Relaxed crystal structures

Ni3In2O8 (C2/m), relaxed in r2SCAN:
{"group": "C2/m", "cell": {"a": 10.295, "b": 5.72, "c": 5.01, "beta": 109.47}, "sites": [["Ni", "2a", 0, 0, 0], ["Ni", "4h", 0, 0.2528, 0.5], ["In", "4i", 0.28, 0, 0.8447], ["O", "4i", 0.1023, 0, 0.423], ["O", "4i", 0.3954, 0, 0.5636], ["O", "8j", 0.1131, 0.2313, 0.8774]]}
